Relaxed structures: Pnma PtGe(001) on Fm-3m NaCl(100)

3 cells of PtGe(001) on 4 of NaCl(100), with [100] along [001]; the film is strained by −0.3% and −3.6% in the plane and +3.1% along its normal. The learned potential PET-MAD placed the film on the substrate, for up to three pairs of terminations. DFT then relaxed up to 6 Å on each side of the interface, with the rest of the substrate held and the rest of the film rigid, and the same atoms of each slab alone.

The interface (28 Cl, 24 Ge, 28 Na and 24 Pt atoms), relaxed in r2SCAN+rVV10:
104
Lattice="3.9255 3.9255 0 -7.8509 7.8509 0 0 0 44.8" pbc="T T F"
Cl -1.96 1.96 6.94
Cl -5.885 5.886 6.94
Cl -1.96 5.886 6.94
Cl -5.885 9.811 6.94
Na -3.922 3.924 7.046
Na 0.003 3.925 7.046
Na -7.848 7.85 7.046
Na -3.922 7.85 7.046
Na -1.952 1.968 9.754
Cl -3.923 3.925 9.785
Cl 0.002 3.925 9.785
Na -5.877 5.893 9.754
Na -1.952 5.893 9.754
Cl -7.848 7.85 9.785
Cl -3.923 7.85 9.785
Na -5.877 9.819 9.754
Na 0 0 12.552
Cl -1.963 1.963 12.552
Cl 1.963 1.963 12.552
Na -3.926 3.926 12.552
Na 0 3.926 12.552
Cl -5.888 5.888 12.552
Cl -1.963 5.888 12.552
Na -3.925 7.851 12.552
Cl 0 0 15.328
Na -1.963 1.963 15.328
Na 1.963 1.963 15.328
Cl -3.925 3.925 15.328
Cl 0 3.926 15.328
Na -5.888 5.888 15.328
Na -1.963 5.888 15.328
Cl -3.925 7.851 15.328
Na 0 0 18.104
Cl -1.963 1.963 18.104
Cl 1.963 1.963 18.104
Na -3.926 3.926 18.104
Na 0 3.926 18.104
Cl -5.888 5.888 18.104
Cl -1.963 5.888 18.104
Na -3.925 7.851 18.104
Cl -0.028 3.924 20.812
Na 1.946 1.959 20.865
Cl 3.905 3.927 20.912
Na -5.889 5.91 20.923
Na -1.994 5.909 20.867
Na 1.934 5.888 20.871
Cl -3.934 7.88 20.894
Cl -0.02 7.861 20.911
Na -0.057 3.938 23.472
Cl 1.9 5.86 23.597
Cl 1.898 1.987 23.698
Cl -1.996 5.911 23.667
Cl -5.877 5.958 23.689
Na -3.911 7.931 23.685
Na 3.861 3.932 23.764
Na -0.025 7.843 23.787
Ge -0.548 3.659 26.4
Ge -2.974 6.13 26.462
Ge -5.885 9.062 26.483
Pt -3.578 8.434 26.93
Pt -5.547 6.54 27.343
Pt -0.293 1.143 27.475
Pt -3.015 3.884 27.46
Pt 1.435 3.3 27.844
Pt -0.883 5.636 27.853
Ge -1.433 8.128 28.167
Ge -3.938 10.572 28.188
Ge 1.563 5.744 28.614
Ge -4.743 7.305 29.552
Ge 0.449 1.991 29.721
Ge -2.204 4.644 29.717
Pt -2.249 7.225 30.329
Pt 0.335 4.533 30.411
Pt -4.829 9.786 30.35
Pt -1.612 2.582 31.091
Pt -4.204 5.265 31.058
Pt -6.789 7.839 31.061
Ge 2.476 4.003 31.706
Ge -0.194 6.676 31.703
Ge -2.765 9.276 31.675
Ge -0.368 3.824 32.813
Ge -2.985 6.441 32.813
Ge -5.601 9.058 32.813
Pt -0.257 1.333 33.528
Pt -2.874 3.95 33.528
Pt -5.491 6.567 33.528
Pt 1.716 3.293 34.115
Pt -0.902 5.91 34.115
Pt -3.518 8.527 34.115
Ge 1.567 5.767 34.866
Ge -1.05 8.384 34.866
Ge -3.667 11.001 34.866
Ge 0.546 2.127 35.996
Ge -2.071 4.744 35.996
Ge -4.688 7.361 35.996
Pt 0.392 4.593 36.744
Pt -2.225 7.21 36.744
Pt -4.842 9.827 36.744
Pt -1.602 2.596 37.122
Pt -4.219 5.213 37.122
Pt -6.836 7.83 37.122
Ge 2.502 4.082 38.01
Ge -0.115 6.699 38.01
Ge -2.732 9.316 38.01

The strained slab of Pnma PtGe(001) alone (24 Ge and 24 Pt atoms), relaxed in r2SCAN+rVV10:
48
Lattice="3.9255 3.9255 0 -7.8509 7.8509 0 0 0 25.6" pbc="T T F"
Ge -0.537 3.713 6.979
Ge -3.154 6.33 6.979
Ge -5.771 8.947 6.979
Pt -0.384 1.251 8.027
Pt -3.001 3.868 8.027
Pt -5.618 6.485 8.027
Pt 1.525 3.159 8.347
Pt -1.092 5.776 8.347
Pt -3.709 8.393 8.347
Ge 1.371 5.622 9.011
Ge -1.246 8.239 9.011
Ge -3.863 10.856 9.011
Ge 0.38 2.016 10.26
Ge -2.237 4.633 10.26
Ge -4.854 7.25 10.26
Pt 0.269 4.519 10.927
Pt -2.348 7.136 10.927
Pt -4.965 9.753 10.927
Pt -1.696 2.559 11.601
Pt -4.313 5.176 11.601
Pt -6.93 7.793 11.601
Ge 2.342 3.977 12.266
Ge -0.275 6.594 12.266
Ge -2.892 9.211 12.266
Ge -0.486 3.76 13.367
Ge -3.102 6.377 13.367
Ge -5.72 8.994 13.367
Pt -0.375 1.269 14.082
Pt -2.992 3.886 14.082
Pt -5.609 6.503 14.082
Pt 1.597 3.229 14.669
Pt -1.02 5.846 14.669
Pt -3.637 8.463 14.669
Ge 1.449 5.703 15.42
Ge -1.168 8.32 15.42
Ge -3.785 10.937 15.42
Ge 0.428 2.063 16.55
Ge -2.189 4.68 16.55
Ge -4.806 7.297 16.55
Pt 0.274 4.529 17.298
Pt -2.343 7.146 17.298
Pt -4.96 9.763 17.298
Pt -1.72 2.532 17.676
Pt -4.337 5.149 17.676
Pt -6.954 7.766 17.676
Ge 2.384 4.017 18.564
Ge -0.233 6.634 18.564
Ge -2.85 9.251 18.564
